Relaxed structures: P63/mmc Ta3AlC2(0001) on Fddd TiSi2(001)

7 cells of Ta3AlC2(0001) on 3 of TiSi2(001), with [1-540] along [010]; the film is strained by +1.5% and +0.9% in the plane and −0.9% along its normal. The learned potential PET-MAD placed the film on the substrate, for up to three pairs of terminations. DFT then relaxed up to 6 Å on each side of the interface, with the rest of the substrate held and the rest of the film rigid, and the same atoms of each slab alone.

The interface (14 Al, 28 C, 36 Si, 42 Ta and 18 Ti atoms), relaxed in r2SCAN+rVV10:
138
Lattice="7.1139 4.1312 0 -7.1555 4.1312 0 0 0 43.2" pbc="T T F"
Si -2.375 1.488 6.833
Si 2.381 1.488 6.833
Si -0.024 2.642 6.835
Ti -2.403 4.13 6.811
Ti 2.353 4.13 6.811
Ti 7.11 4.13 6.811
Si -0.018 5.619 6.833
Si -2.423 6.773 6.835
Si 2.333 6.773 6.835
Si 0.021 1.376 8.941
Si -2.422 2.752 8.94
Si 2.334 2.752 8.94
Ti -4.778 4.131 8.914
Ti -0.022 4.131 8.914
Ti 4.735 4.131 8.914
Si -2.378 5.507 8.941
Si 2.378 5.507 8.941
Si -0.065 6.883 8.94
Ti -1.2 2.065 11.049
Ti 3.556 2.065 11.049
Si -3.562 3.47 11.046
Si 1.195 3.47 11.046
Si 5.951 3.47 11.046
Si -5.997 4.792 11.046
Si -1.241 4.792 11.046
Si 3.515 4.792 11.046
Ti 1.157 6.197 11.049
Ti -3.574 2.065 13.147
Si 5.872 4.801 13.147
Ti -1.233 6.201 13.142
Ti 1.166 2.058 13.179
Si -5.916 3.453 13.154
Si -1.184 3.47 13.206
Si 3.564 3.465 13.172
Si -3.62 4.795 13.2
Si 1.143 4.78 13.155
Ti 0.021 0.027 15.226
Si -0.022 5.47 15.232
Si -2.361 1.413 15.298
Si 4.707 2.76 15.284
Ti 2.339 4.113 15.338
Si 2.292 6.799 15.278
Si 2.425 1.431 15.373
Si -0.055 2.669 15.382
Ti -2.416 4.128 15.395
Si -0.037 6.845 17.166
Ti -4.696 3.984 17.389
Ti -0.207 4.139 17.429
Ti 4.816 4.206 17.389
Si 0.211 1.148 17.546
Si -2.437 2.682 17.588
Si 2.32 2.829 17.642
Si 2.094 5.407 17.56
Si -2.329 5.777 17.608
Ta -1.097 1.555 19.719
Ta -0.075 6.847 19.703
Ta 4.023 3.215 19.788
Ta 1.039 3.946 19.831
Ta -2.066 4.453 19.799
Ta -5.238 5.118 19.782
Ta 3.041 6.298 19.767
C 0.62 2.147 21.027
C -5.496 3.322 21.01
C 5.734 3.889 21.006
C 2.701 4.504 21.034
C -0.386 5.1 21.027
C -3.468 5.647 21.031
C -2.418 2.722 21.054
Ta 0.301 0.365 22.319
Ta -0.723 3.312 22.31
Ta -3.792 3.915 22.321
Ta 4.368 5.083 22.297
Ta 1.309 5.692 22.312
Ta -1.747 6.261 22.33
Ta 2.341 2.728 22.372
C -1.049 1.546 23.626
C 4.047 3.314 23.631
C 0.979 3.914 23.628
C -2.084 4.49 23.626
C -5.148 5.083 23.629
C 3.01 6.263 23.623
C -0.056 6.857 23.63
Ta 0.651 2.136 24.868
Ta -2.409 2.726 24.868
Ta -5.47 3.316 24.868
Ta 5.739 3.906 24.868
Ta 2.678 4.497 24.868
Ta -0.383 5.087 24.868
Ta -3.444 5.677 24.868
Al 0.324 0.364 27.072
Al 2.35 2.724 27.072
Al -0.711 3.315 27.072
Al -3.771 3.905 27.072
Al 4.377 5.085 27.072
Al 1.316 5.675 27.072
Al -1.745 6.266 27.072
Ta 0.653 2.135 29.278
Ta -2.408 2.725 29.278
Ta -5.468 3.315 29.278
Ta 5.74 3.905 29.278
Ta 2.68 4.495 29.278
Ta -0.381 5.085 29.278
Ta -3.442 5.676 29.278
C -1.046 1.543 30.519
C 4.041 3.314 30.519
C 0.98 3.904 30.519
C -2.08 4.494 30.519
C -5.141 5.084 30.519
C 3.007 6.265 30.519
C -0.054 6.855 30.519
Ta 0.317 0.364 31.818
Ta 2.344 2.724 31.818
Ta -0.717 3.315 31.818
Ta -3.778 3.905 31.818
Ta 4.37 5.085 31.818
Ta 1.31 5.675 31.818
Ta -1.751 6.266 31.818
C 0.645 2.134 33.118
C -2.415 2.724 33.118
C -5.476 3.314 33.118
C 5.733 3.904 33.118
C 2.672 4.494 33.118
C -0.389 5.084 33.118
C -3.45 5.675 33.118
Ta -1.054 1.544 34.337
Ta 4.033 3.315 34.337
Ta 0.972 3.905 34.337
Ta -2.088 4.495 34.337
Ta -5.149 5.085 34.337
Ta 2.999 6.266 34.337
Ta -0.062 6.856 34.337
Al 0.316 0.367 36.512
Al 2.342 2.728 36.512
Al -0.718 3.318 36.512
Al -3.779 3.908 36.512
Al 4.369 5.088 36.512
Al 1.308 5.679 36.512
Al -1.752 6.269 36.512

The strained slab of P63/mmc Ta3AlC2(0001) alone (14 Al, 28 C and 42 Ta atoms), relaxed in r2SCAN+rVV10:
84
Lattice="7.1139 4.1312 0 -7.1555 4.1312 0 0 0 30.24" pbc="T T F"
Ta -1.08 1.536 6.811
Ta 4.007 3.306 6.811
Ta 0.946 3.896 6.811
Ta -2.114 4.487 6.811
Ta -5.175 5.077 6.811
Ta 2.973 6.257 6.811
Ta -0.088 6.847 6.811
C 0.622 2.126 7.964
C -2.439 2.716 7.964
C -5.5 3.306 7.964
C 5.709 3.896 7.964
C 2.648 4.486 7.964
C -0.412 5.076 7.964
C -3.473 5.667 7.964
Ta 0.291 0.358 9.279
Ta 2.318 2.719 9.279
Ta -0.743 3.309 9.279
Ta -3.804 3.899 9.279
Ta 4.344 5.079 9.279
Ta 1.284 5.669 9.279
Ta -1.777 6.26 9.279
C -1.069 1.535 10.602
C 4.018 3.306 10.602
C 0.958 3.896 10.602
C -2.103 4.486 10.602
C -5.164 5.076 10.602
C 2.984 6.257 10.602
C -0.077 6.847 10.602
Ta 0.634 2.125 11.824
Ta -2.427 2.715 11.824
Ta -5.487 3.305 11.824
Ta 5.721 3.895 11.824
Ta 2.661 4.485 11.824
Ta -0.4 5.075 11.824
Ta -3.461 5.666 11.824
Al 0.306 0.352 14.028
Al 2.333 2.713 14.028
Al -0.728 3.303 14.028
Al -3.788 3.893 14.028
Al 4.36 5.074 14.028
Al 1.299 5.664 14.028
Al -1.762 6.254 14.028
Ta 0.636 2.123 16.234
Ta -2.425 2.713 16.234
Ta -5.486 3.304 16.234
Ta 5.723 3.894 16.234
Ta 2.663 4.484 16.234
Ta -0.398 5.074 16.234
Ta -3.459 5.664 16.234
C -1.063 1.532 17.475
C 4.024 3.303 17.475
C 0.963 3.893 17.475
C -2.098 4.483 17.475
C -5.158 5.073 17.475
C 2.99 6.253 17.475
C -0.071 6.844 17.475
Ta 0.3 0.352 18.774
Ta 2.326 2.713 18.774
Ta -0.734 3.303 18.774
Ta -3.795 3.893 18.774
Ta 4.353 5.074 18.774
Ta 1.292 5.664 18.774
Ta -1.768 6.254 18.774
C 0.628 2.122 20.074
C -2.433 2.712 20.074
C -5.493 3.303 20.074
C 5.715 3.893 20.074
C 2.655 4.483 20.074
C -0.406 5.073 20.074
C -3.467 5.663 20.074
Ta -1.071 1.533 21.292
Ta 4.016 3.303 21.292
Ta 0.955 3.894 21.292
Ta -2.105 4.484 21.292
Ta -5.166 5.074 21.292
Ta 2.982 6.254 21.292
Ta -0.079 6.844 21.292
Al 0.299 0.356 23.468
Al 2.325 2.716 23.468
Al -0.736 3.307 23.468
Al -3.796 3.897 23.468
Al 4.352 5.077 23.468
Al 1.291 5.667 23.468
Al -1.77 6.258 23.468
